Relaxed structures from a DFT study of an O vacancy holding one H in amorphous In-Ga-Zn oxide (In:Ga:Zn = 10:1:1)

They can include metastable forms and reference structures, such as a clean host or a free molecule. Learned potentials proposed many of the starting structures, and made any amorphous part.

A periodic cell (Ga6HIn60O104Zn6, charge +1), relaxed in r2SCAN:
177
Lattice="13.3139 0 0 0 13.3139 0 0 0 13.3139" pbc="T T T"
O 12.46 2.181 0.094
Zn 10.769 5.743 0.11
In 6.148 3.471 0.221
In 6.289 6.728 0.214
In 13.006 7.869 0.191
O 8.729 10.759 0.193
O 1.877 2.521 0.5
In 6.862 9.677 0.612
O 12.671 5.713 0.727
In 10.33 9.633 0.759
O 6.168 11.623 0.915
O 10.073 0.257 1.038
In 3.136 9.648 1.046
In 8.196 12.672 0.993
O 4.648 2.254 1.082
O 4.981 5.287 1.085
O 4.947 8.441 1.103
In 13.1 11.466 1.162
In 0.49 1.175 1.357
In 3.196 6.296 1.462
O 9.567 3.163 1.644
Ga 8.47 4.705 1.641
O 1.966 7.947 1.598
O 9.948 5.834 1.913
O 1.526 10.773 1.943
In 2.956 3.204 2.149
O 6.977 3.634 2.26
O 7.381 6.319 2.265
O 12.635 8.049 2.313
O 11.457 10.823 2.279
O 6.958 0.445 2.386
O 12.891 13.14 2.546
In 5.288 12.214 2.64
O 2.158 5.027 2.749
O 9.56 9.096 2.677
O 6.929 9.331 2.805
In 11.827 5.801 2.889
O 3.929 10.541 2.878
In 5.709 2.031 2.97
In 10.827 12.794 2.972
O 12.006 3.569 3.113
O 4.179 0.509 3.234
In 5.832 5.248 3.176
O 1.585 1.89 3.286
Ga 10.263 2.908 3.303
O 8.869 11.962 3.279
In 8.724 7.336 3.402
In 5.088 8.702 3.388
O 4.315 6.757 3.464
O 4.418 3.646 3.585
In 1.121 7.713 3.563
In 11.421 9.167 3.632
Ga 2.203 10.886 3.633
O 9.975 1.23 4.014
O 10.627 7.08 4.249
Ga 2.76 0.797 4.325
O 13.197 6.244 4.319
In 8.044 10.324 4.286
In 7.865 0.217 4.36
O 6.355 11.851 4.427
In 0.095 3.018 4.534
O 9.467 4.021 4.57
O 1.927 12.442 4.613
In 3.212 5.192 4.693
O 1.609 9.502 4.655
O 6.694 1.956 4.836
O 11.431 12.338 5
O 6.704 5.397 5.051
Zn 7.651 3.702 5.246
O 2.173 6.942 5.298
O 8.387 8.458 5.251
O 4.772 9.435 5.327
O 1.583 4.105 5.411
In 0.047 12.647 5.501
O 11.689 9.379 5.652
O 12.902 1.371 5.811
O 3.373 1.514 5.845
In 10.562 0.666 6.081
O 12.318 4.114 6.06
Ga 10.5 4.225 6.14
In 3.146 8.544 6.247
In 5.436 11.281 6.231
O 4.263 4.163 6.332
In 0.447 5.784 6.301
In 10.614 7.607 6.271
O 8.638 13.294 6.269
In 5.335 1.955 6.535
Zn 2.655 3.128 6.731
O 7.409 10.627 6.688
O 9.892 5.736 6.922
O 10.096 2.626 6.994
In 5.769 5.45 6.971
O 6.914 3.41 7.127
In 13.114 9.452 7.147
O 5.847 13.225 7.173
O 4.323 7.13 7.252
O 12.557 7.307 7.343
In 7.575 8.62 7.281
O 0.297 11.598 7.345
O 1.787 9.189 7.71
In 12.566 2.297 7.781
O 1.781 5.716 7.929
O 4.281 10.802 7.881
O 11.352 0.435 8.018
O 1.315 2.869 8.012
O 7.203 6.609 7.951
O 9.569 8.333 7.978
In 7.86 12.407 7.969
In 8.451 2.747 8.351
In 2.248 11.142 8.419
O 4.415 1.921 8.523
O 2.716 13.118 8.513
Ga 3.303 6.521 8.678
O 12.271 4.071 8.797
In 9.159 6.185 8.815
Zn 12.82 12.671 8.801
O 4.868 5.408 9.149
O 12.12 9.45 9.12
Zn 10.132 9.818 9.104
In 4.764 13.126 9.076
O 8.487 0.872 9.263
O 6.91 8.917 9.297
O 9.365 11.611 9.29
In 2.174 1.591 9.412
O 0.082 1.114 9.534
In 0.997 4.52 9.48
In 12.416 7.357 9.547
O 9.456 4.14 9.564
O 6.572 11.955 9.592
Zn 10.347 0.074 9.755
In 4.952 3.393 9.825
O 4.075 8.442 9.813
In 5.297 10.148 9.762
In 6.042 7.089 9.936
O 7.009 3.166 10.062
H -0.001 6.027 10.194
O 2.797 3.631 10.258
O 10.591 6.747 10.264
O 1.318 10.731 10.311
O 2.41 6.537 10.358
In 11.333 3.68 10.566
O 4.042 11.667 10.598
O 12.037 12.3 10.596
O 7.949 6.331 10.664
In 2.276 8.65 10.876
In 7.323 1.223 11.005
In 12.61 10.327 11.042
O 5.248 0.819 11.131
O 9.776 9.645 11.06
In 8.206 11.051 11.117
O 10.842 1.596 11.175
O 0.035 3.695 11.252
O 2.095 0.845 11.367
In 8.306 4.32 11.382
O 0.206 8.295 11.447
In 12.914 0.88 11.568
In 3.52 5.246 11.624
In 9.276 7.73 11.629
O 5.193 6.511 11.78
O 6.323 10.276 11.819
In 2.299 12.029 11.844
O 4.737 3.459 11.978
In 5.449 12.2 12.225
O 7.65 12.845 12.181
O 10.297 4.247 12.318
O 2.591 9.964 12.479
In 3.643 1.572 12.599
O 7.979 2.447 12.586
O 10.818 7.72 13.149
O 12.302 10.039 13.132
O 0.51 12.862 13.07
In 0.474 4.112 13.194
O 2.173 5.395 13.154
O 7.845 8.024 13.154
In 10.203 2.096 13.26
O 7.62 5.021 13.263
O 3.714 12.818 13.267

A periodic cell (Ga6HIn60O104Zn6, charge +1), relaxed in HSE06:
177
Lattice="13.3139 0 0 0 13.3139 0 0 0 13.3139" pbc="T T T"
O 12.428 2.14 0.013
Zn 10.771 5.731 0.1
In 6.127 3.506 0.225
In 6.282 6.742 0.196
In 12.942 7.873 0.167
O 8.73 10.771 0.212
O 1.833 2.56 0.527
In 6.879 9.685 0.629
O 12.67 5.72 0.737
In 10.336 9.657 0.736
O 6.188 11.627 0.942
In 8.188 12.675 0.999
O 10.039 0.274 1.054
O 4.635 2.276 1.086
O 5.007 5.317 1.093
O 4.998 8.484 1.103
In 3.159 9.652 1.058
In 13.112 11.458 1.16
In 0.458 1.188 1.302
In 3.211 6.266 1.487
Ga 8.468 4.711 1.639
O 9.563 3.167 1.656
O 2.088 7.954 1.696
O 9.966 5.818 1.899
O 1.537 10.783 1.94
In 2.945 3.162 2.182
O 6.967 3.631 2.246
O 7.41 6.301 2.291
O 12.681 8.084 2.28
O 11.468 10.836 2.275
O 6.959 0.439 2.407
O 12.859 13.162 2.472
O 9.599 9.082 2.625
O 2.181 4.996 2.746
In 5.288 12.219 2.652
O 6.95 9.308 2.847
In 11.822 5.786 2.883
O 3.936 10.548 2.885
In 5.716 2.032 2.969
In 10.824 12.79 2.976
O 11.998 3.56 3.129
O 4.181 0.514 3.23
In 5.847 5.247 3.183
O 1.577 1.869 3.297
Ga 10.253 2.904 3.314
O 8.875 11.949 3.329
In 8.733 7.376 3.373
In 5.09 8.701 3.388
O 4.349 6.749 3.483
O 4.43 3.643 3.577
In 1.132 7.722 3.561
In 11.435 9.16 3.597
Ga 2.202 10.88 3.632
O 9.973 1.224 4.02
O 10.631 7.089 4.222
Ga 2.763 0.785 4.325
O 13.206 6.248 4.275
In 8.019 10.337 4.33
In 7.858 0.206 4.372
O 6.333 11.848 4.443
In 0.085 3.002 4.538
O 9.465 4.001 4.593
O 1.615 9.494 4.645
O 1.908 12.44 4.608
In 3.211 5.174 4.687
O 6.68 1.933 4.843
O 11.462 12.383 4.997
O 6.681 5.36 5.064
O 8.422 8.469 5.248
Zn 7.641 3.678 5.256
O 2.171 6.921 5.293
O 4.748 9.425 5.33
O 1.572 4.09 5.392
In 0.058 12.662 5.541
O 11.707 9.378 5.613
O 12.917 1.378 5.831
O 3.382 1.51 5.84
In 10.551 0.67 6.081
O 12.312 4.118 6.054
Ga 10.496 4.221 6.159
In 10.593 7.623 6.235
In 3.137 8.514 6.24
In 5.425 11.259 6.245
O 4.23 4.188 6.341
In 0.431 5.776 6.254
O 8.645 13.269 6.27
In 5.33 1.927 6.55
Zn 2.632 3.116 6.727
O 7.396 10.614 6.674
O 9.916 5.749 6.933
O 10.071 2.621 7
In 5.765 5.434 6.969
O 6.892 3.383 7.138
In 13.11 9.455 7.122
O 5.837 13.209 7.179
O 4.287 7.119 7.288
O 12.547 7.315 7.279
In 7.59 8.619 7.286
O 0.292 11.599 7.358
O 1.78 9.216 7.659
In 12.576 2.269 7.795
O 1.733 5.632 7.901
O 7.193 6.611 7.924
O 4.29 10.823 7.908
O 11.372 0.444 8.012
O 1.312 2.807 8.033
O 9.579 8.349 7.955
In 7.844 12.407 7.961
In 8.435 2.763 8.364
In 2.259 11.13 8.418
O 4.424 1.905 8.543
O 2.706 13.104 8.543
Ga 3.266 6.383 8.625
O 12.254 4.012 8.816
In 9.132 6.188 8.803
Zn 12.82 12.665 8.824
O 4.872 5.373 9.129
O 12.137 9.435 9.12
Zn 10.14 9.826 9.115
In 4.76 13.118 9.086
O 8.454 0.888 9.251
O 6.891 8.905 9.269
O 9.356 11.627 9.276
In 2.164 1.566 9.451
In 0.958 4.485 9.472
In 12.36 7.334 9.451
O 0.071 1.107 9.618
O 9.441 4.151 9.566
O 6.583 11.962 9.587
Zn 10.308 0.086 9.712
In 4.948 3.376 9.838
In 5.327 10.174 9.79
In 5.992 7.105 9.921
O 4.142 8.502 9.937
O 7.003 3.176 10.076
H 0.122 6.179 10.085
O 2.779 3.649 10.249
O 10.563 6.776 10.229
O 2.455 6.554 10.31
O 1.365 10.722 10.316
In 11.311 3.653 10.584
O 7.928 6.345 10.646
O 4.08 11.697 10.622
O 12.033 12.238 10.595
In 2.322 8.644 10.912
In 7.335 1.239 11.015
O 9.713 9.644 11.043
In 12.687 10.291 11.037
In 8.209 11.081 11.116
O 5.285 0.823 11.152
O 10.79 1.574 11.163
O 13.287 3.928 11.274
O 2.182 0.839 11.387
In 8.285 4.341 11.378
O 0.27 8.311 11.515
In 12.796 0.762 11.589
In 3.51 5.251 11.602
In 9.242 7.739 11.611
O 5.206 6.462 11.766
O 6.354 10.312 11.832
In 2.346 12.037 11.854
O 4.723 3.46 11.979
In 5.476 12.212 12.242
O 7.671 12.861 12.186
O 10.264 4.237 12.309
O 2.624 9.985 12.5
In 3.692 1.56 12.608
O 7.965 2.467 12.588
O 0.517 12.841 13.046
O 2.201 5.438 13.148
O 10.791 7.723 13.121
O 7.826 8.031 13.147
O 12.276 10.065 13.116
In 0.511 4.164 13.195
In 10.164 2.101 13.266
O 7.612 5.032 13.263
O 3.754 12.821 13.285
